Relaxed surfaces of Cu2SiS3 (Cmc21)

Miller indices refer to the conventional cell with roughly a = 11.0 Å, b = 6.4 Å, c = 6.1 Å. A slab's termination, or an adsorbate's site, needn't be the most stable one. Unless it was free, the lattice is the bulk crystal's, which may come from another functional.

A (100) slab (8 Cu, 12 S and 4 Si atoms), relaxed in r2SCAN:
24
Lattice="6.0426 0 0 0 6.3511 0 0 0 23.1224" pbc="T T F"
S 5.287 1.169 7.017
S 2.266 5.182 7.017
Cu 3.196 0.775 7.659
Cu 0.174 5.576 7.659
Si 5.805 2.078 8.816
Si 2.783 4.273 8.816
S 2.009 2.224 8.866
S 5.03 4.127 8.866
Cu 2.996 1.037 10.583
S 5.259 1.12 10.612
S 2.238 5.231 10.612
Cu 6.017 5.314 10.583
S 2.238 2.055 12.51
Cu 6.017 2.138 12.54
Cu 2.996 4.213 12.54
S 5.259 4.296 12.51
S 5.03 0.951 14.257
Si 2.783 1.098 14.306
Si 5.805 5.253 14.306
S 2.009 5.4 14.257
Cu 0.174 2.401 15.464
Cu 3.196 3.95 15.464
S 2.266 2.006 16.105
S 5.287 4.345 16.105

A (310) slab (16 Cu, 24 S and 8 Si atoms), relaxed in r2SCAN:
48
Lattice="6.0426 0 0 0 10.9783 0 0 0 27.7865" pbc="T T F"
S 5.064 0.167 7.083
Cu 2.903 0.145 7.919
S 1.962 2.162 7.98
S 2.264 8.962 8.175
Si 0.16 1.261 8.438
Cu 0.218 9.819 8.469
Cu 2.922 1.764 10.055
S 5.33 5.532 10.114
S 5.195 1.912 10.156
Si 2.811 9.098 10.18
S 5.046 8.997 10.292
Cu 3.257 5.535 10.897
Cu 6.036 10.977 11.086
S 2.261 10.845 11.229
Cu 0.002 3.711 11.299
Si 5.834 7.182 11.263
S 2.039 7.359 11.28
S 2.265 3.575 11.372
S 5.302 7.218 13.302
S 5.304 10.954 13.314
S 5.1 3.49 13.413
Si 2.851 3.557 13.392
Cu 3.035 7.132 13.356
Cu 3.038 10.873 13.388
Si 5.872 1.689 14.394
S 2.078 1.755 14.373
Cu 0.017 5.351 14.398
Cu 0.014 9.091 14.43
S 2.283 5.27 14.473
S 2.281 9.006 14.485
S 5.286 1.67 16.415
Cu 3.024 1.534 16.487
S 5.06 8.865 16.506
Si 2.813 9.042 16.523
S 5.283 5.378 16.558
Cu 3.015 5.247 16.701
Cu 0.236 10.689 16.89
S 2.025 7.226 17.495
S 2.173 3.333 17.63
Si 5.832 7.126 17.606
Cu 5.943 3.482 17.732
S 2.308 10.691 17.673
Si 3.182 3.984 19.349
Cu 3.239 6.404 19.317
S 5.286 7.261 19.611
S 4.983 3.083 19.806
Cu 5.924 5.1 19.868
S 2.043 5.078 20.703

A (010) slab (16 Cu, 24 S and 8 Si atoms), relaxed in r2SCAN:
48
Lattice="6.0426 0 0 0 10.9116 0 0 0 24.8712" pbc="T T F"
S 2.012 0 6.978
S 2.329 3.714 7.105
S 2.329 7.197 7.105
Cu 0.228 3.573 7.74
Cu 0.228 7.338 7.74
Si 0.193 0 7.896
S 5.089 1.74 8.04
S 5.089 9.172 8.04
Si 2.808 5.456 8.137
Cu 2.814 1.765 8.2
Cu 2.814 9.147 8.2
S 5.119 5.456 8.277
Cu 6.018 1.742 10.132
Cu 6.018 9.17 10.132
S 2.103 5.456 10.25
Si 5.904 5.456 10.325
S 2.23 1.777 10.423
S 2.23 9.134 10.423
S 5.311 3.681 11.292
S 5.311 7.23 11.292
Si 2.799 0 11.375
S 5.038 0 11.434
Cu 3.045 3.701 11.41
Cu 3.045 7.211 11.41
S 2.016 0 13.438
Si 5.821 0 13.497
Cu 0.023 3.701 13.461
Cu 0.023 7.211 13.461
S 2.289 3.681 13.579
S 2.289 7.23 13.579
S 5.251 1.777 14.449
S 5.251 9.134 14.449
Si 2.882 5.456 14.546
S 5.125 5.456 14.621
Cu 2.996 1.742 14.739
Cu 2.996 9.17 14.739
S 2.098 5.456 16.594
Cu 5.836 1.765 16.671
Si 5.829 5.456 16.734
Cu 5.836 9.147 16.671
S 2.068 1.74 16.831
S 2.068 9.172 16.831
Si 3.214 0 16.975
Cu 3.25 3.573 17.131
Cu 3.25 7.338 17.131
S 5.35 3.714 17.766
S 5.35 7.197 17.766
S 5.033 0 17.893
